Relaxed structures: Ccce AuSn4(110) on Pn-3m SiC2N4(100)

1 cell of AuSn4(110) on 1 of SiC2N4(100), with [1-10] along [010]; the film is strained by +1.9% and −1.6% in the plane and +0.1% along its normal. The learned potential PET-MAD placed the film on the substrate, for up to three pairs of terminations. DFT then relaxed up to 6 Å on each side of the interface, with the rest of the substrate held and the rest of the film rigid, and the same atoms of each slab alone.

The interface (5 Au, 12 C, 24 N, 6 Si and 20 Sn atoms), relaxed in r2SCAN+rVV10:
67
Lattice="6.6394 0 0 0 6.6394 0 0 0 48" pbc="T T F"
N 6.25 0.354 7.317
C 5.962 1.147 8.128
N 5.722 2.094 8.997
Si 4.474 2.384 9.947
N 3.151 1.415 10.178
C 2.099 1.264 10.77
N 4.364 3.817 10.806
C 5.108 4.778 10.951
N 5.747 5.762 11.135
N 1.057 1.089 11.326
Si 0.055 0.045 12.207
N 5.674 0.966 13.136
N 0.966 5.674 13.136
C 4.98 1.66 13.83
C 1.66 4.98 13.83
N 4.286 2.354 14.524
N 2.354 4.286 14.524
Si 3.32 3.32 15.49
N 2.354 2.354 16.456
N 4.286 4.286 16.456
C 1.66 1.66 17.15
C 4.98 4.98 17.15
N 0.966 0.966 17.844
N 5.674 5.674 17.844
Si 0 0 18.809
N 5.674 0.966 19.775
N 0.966 5.674 19.775
C 4.98 1.66 20.469
C 1.66 4.98 20.469
N 4.286 2.354 21.163
N 2.354 4.286 21.163
Si 3.625 3.628 22.034
N 4.787 4.808 22.311
C 5.709 5.432 22.759
N 0.01 6.101 23.124
N 3.034 3.04 23.519
C 2.053 2.396 23.823
N 1.062 1.796 24.188
Si 0.798 0.121 24.478
N 2.339 6.021 24.585
C 3.273 5.715 25.293
N 4.213 5.328 25.976
Sn 6.049 6.421 26.66
Sn 3.639 3.876 27.784
Sn 0.585 4.131 28.127
Au 5.514 1.878 28.293
Sn 1.324 0.659 29.25
Sn 4.461 6.192 29.569
Sn 5.091 2.962 30.8
Au 0.251 5.173 30.827
Sn 2.087 2.949 31.097
Sn 2.667 6.255 32.068
Sn 6.062 0.694 32.55
Sn 6.601 4.014 33.547
Au 1.803 1.798 33.731
Sn 3.616 4.028 33.928
Sn 4.173 0.691 34.939
Sn 0.911 6.243 35.392
Sn 1.511 2.787 36.459
Au 3.236 5.102 36.513
Sn 5.186 3.057 36.751
Sn 5.676 6.128 37.847
Sn 2.17 0.335 38.387
Au 4.49 1.739 39.119
Sn 2.749 3.987 39.243
Sn 6.297 3.767 39.699
Sn 4.461 6.068 40.716

The strained slab of Ccce AuSn4(110) alone (5 Au and 20 Sn atoms), relaxed in r2SCAN+rVV10:
25
Lattice="6.6394 0 0 0 6.6394 0 0 0 28" pbc="T T F"
Sn 5.638 6.155 6.99
Sn 3.8 3.886 7.948
Sn 0.715 4.068 8.444
Au 5.554 1.822 8.58
Sn 1.226 0.419 9.327
Sn 4.5 6.152 9.902
Sn 4.926 3.102 10.974
Au 0.282 5.14 11.209
Sn 1.95 2.825 11.277
Sn 2.608 6.24 12.356
Sn 6.015 0.706 12.813
Sn 6.554 4.026 13.81
Au 1.756 1.81 13.994
Sn 3.568 4.04 14.192
Sn 4.126 0.703 15.202
Sn 0.864 6.255 15.655
Sn 1.463 2.799 16.722
Au 3.188 5.114 16.776
Sn 5.138 3.069 17.014
Sn 5.629 6.14 18.111
Sn 2.123 0.347 18.65
Au 4.443 1.751 19.382
Sn 2.702 3.999 19.506
Sn 6.25 3.779 19.962
Sn 4.414 6.08 20.979

The interface (5 Au, 12 C, 24 N, 6 Si and 20 Sn atoms), relaxed in r2SCAN+rVV10:
67
Lattice="6.6394 0 0 0 6.6394 0 0 0 46.08" pbc="T T F"
N 6.25 0.354 6.67
C 5.962 1.147 7.481
N 5.722 2.094 8.35
Si 4.474 2.384 9.3
N 3.151 1.415 9.531
C 2.099 1.264 10.123
N 4.364 3.817 10.159
C 5.108 4.778 10.304
N 5.747 5.762 10.488
N 1.057 1.089 10.678
Si 0.055 0.045 11.56
N 5.674 0.966 12.489
N 0.966 5.674 12.489
C 4.98 1.66 13.183
C 1.66 4.98 13.183
N 4.286 2.354 13.877
N 2.354 4.286 13.877
Si 3.32 3.32 14.843
N 2.354 2.354 15.809
N 4.286 4.286 15.809
C 1.66 1.66 16.503
C 4.98 4.98 16.503
N 0.966 0.966 17.197
N 5.674 5.674 17.197
Si 0 0 18.162
N 5.674 0.966 19.128
N 0.966 5.674 19.128
C 4.98 1.66 19.822
C 1.66 4.98 19.822
N 4.286 2.354 20.516
N 2.354 4.286 20.516
Si 3.343 3.342 21.481
N 4.364 4.324 22.384
N 2.431 2.406 22.53
C 1.504 1.758 22.937
C 4.81 5.152 23.124
N 0.554 1.133 23.35
N 5.236 5.977 23.912
N 1.272 5.202 24.139
Si 0.174 6.503 24.425
C 1.638 4.37 24.964
N 2.046 3.555 25.763
Sn 4.352 2.034 26.458
Au 0.048 0.479 26.725
Sn 4.797 5.131 26.728
Sn 1.099 2.855 27.582
Sn 2.434 6.463 27.918
Au 3.372 2.225 29.215
Sn 5.591 0.391 29.289
Sn 5.595 4.006 29.528
Sn 2.234 4.646 30.364
Sn 1.268 1.35 31.019
Sn 4.409 1.877 31.961
Au 0.001 3.696 32.161
Sn 4.42 5.528 32.343
Sn 1.106 6.077 33.344
Sn 2.227 2.869 33.83
Sn 5.541 3.396 34.929
Au 3.34 5.182 35.036
Sn 5.479 0.427 35.206
Sn 2.32 0.96 36.115
Sn 1.22 4.202 36.721
Au 0.032 6.601 37.71
Sn 4.399 4.91 37.767
Sn 4.709 1.917 38.013
Sn 1.772 1.978 38.936
Sn 1.902 5.391 39.469

The strained slab of Ccce AuSn4(110) alone (5 Au and 20 Sn atoms), relaxed in r2SCAN+rVV10:
25
Lattice="6.6394 0 0 0 6.6394 0 0 0 26.88" pbc="T T F"
Sn 4.869 5.663 6.963
Sn 4.485 2.689 7.139
Au 0.041 1.005 7.54
Sn 1.586 3.213 7.859
Sn 2.368 6.433 8.37
Sn 5.726 3.878 9.738
Sn 5.334 0.199 9.881
Au 3.348 2.217 9.882
Sn 2.268 4.645 10.898
Sn 1.132 1.323 11.413
Sn 4.45 1.857 12.448
Au 0.042 3.676 12.648
Sn 4.461 5.508 12.83
Sn 1.147 6.057 13.831
Sn 2.268 2.849 14.317
Sn 5.583 3.376 15.416
Au 3.381 5.162 15.523
Sn 5.52 0.407 15.693
Sn 2.361 0.94 16.602
Sn 1.261 4.182 17.208
Au 0.073 6.582 18.197
Sn 4.44 4.89 18.253
Sn 4.751 1.897 18.5
Sn 1.814 1.958 19.423
Sn 1.944 5.371 19.956

The interface (5 Au, 12 C, 24 N, 6 Si and 20 Sn atoms), relaxed in r2SCAN+rVV10:
67
Lattice="6.6394 0 0 0 6.6394 0 0 0 46.08" pbc="T T F"
N 6.25 0.354 6.736
C 5.962 1.147 7.547
N 5.722 2.094 8.416
Si 4.474 2.384 9.367
N 3.151 1.415 9.597
C 2.099 1.264 10.19
N 4.364 3.817 10.225
C 5.108 4.778 10.37
N 5.747 5.762 10.554
N 1.057 1.089 10.745
Si 0.055 0.045 11.626
N 5.674 0.966 12.555
N 0.966 5.674 12.555
C 4.98 1.66 13.249
C 1.66 4.98 13.249
N 4.286 2.354 13.943
N 2.354 4.286 13.943
Si 3.32 3.32 14.909
N 2.354 2.354 15.875
N 4.286 4.286 15.875
C 1.66 1.66 16.569
C 4.98 4.98 16.569
N 0.966 0.966 17.263
N 5.674 5.674 17.263
Si 0 0 18.229
N 5.674 0.966 19.195
N 0.966 5.674 19.195
C 4.98 1.66 19.889
C 1.66 4.98 19.889
N 4.286 2.354 20.583
N 2.354 4.286 20.583
Si 3.013 3.01 21.453
N 1.849 1.832 21.737
C 0.945 1.171 22.171
N 0.011 0.483 22.531
N 3.616 3.585 22.938
C 4.171 4.604 23.29
N 4.664 5.626 23.716
Si 6.236 6.265 23.955
N 0.716 4.965 24.119
C 1.439 4.555 25.01
N 2.193 4.134 25.87
Sn 6.609 1.169 26.035
Sn 2.867 1.95 26.482
Sn 3.479 5.436 27.188
Au 5.269 3.229 27.256
Sn 6.532 5.698 28.095
Sn 1.043 2.693 28.77
Sn 4.145 3.172 29.808
Au 2.091 5.143 29.813
Sn 4.413 0.175 30.043
Sn 0.972 0.789 31.041
Sn 6.494 4.186 31.541
Sn 3.175 4.725 32.538
Au 5.391 6.566 32.722
Sn 3.161 1.739 32.92
Sn 6.497 2.297 33.93
Sn 0.977 5.759 34.339
Au 2.093 1.368 35.578
Sn 4.167 3.371 35.622
Sn 4.428 6.331 35.61
Sn 1.123 3.841 36.561
Sn 0.086 0.578 37.516
Au 5.463 2.934 38.099
Sn 3.273 1.177 38.242
Sn 3.483 4.806 38.501
Sn 0.536 4.802 39.313

The strained slab of Ccce AuSn4(110) alone (5 Au and 20 Sn atoms), relaxed in r2SCAN+rVV10:
25
Lattice="6.6394 0 0 0 6.6394 0 0 0 26.88" pbc="T T F"
Sn 0.548 1.655 6.853
Sn 3.493 1.613 7.663
Sn 3.193 5.244 7.836
Au 5.43 3.552 8.069
Sn 0.073 5.904 8.603
Sn 1.105 2.639 9.583
Sn 4.393 0.12 10.517
Sn 4.137 3.097 10.563
Au 2.079 5.098 10.567
Sn 0.982 0.714 11.8
Sn 6.5 4.174 12.258
Sn 3.18 4.714 13.255
Au 5.396 6.555 13.439
Sn 3.166 1.728 13.636
Sn 6.503 2.285 14.647
Sn 0.982 5.748 15.056
Au 2.098 1.356 16.295
Sn 4.172 3.359 16.339
Sn 4.433 6.319 16.327
Sn 1.128 3.829 17.277
Sn 0.091 0.566 18.232
Au 5.469 2.922 18.816
Sn 3.278 1.166 18.958
Sn 3.488 4.795 19.217
Sn 0.542 4.791 20.029
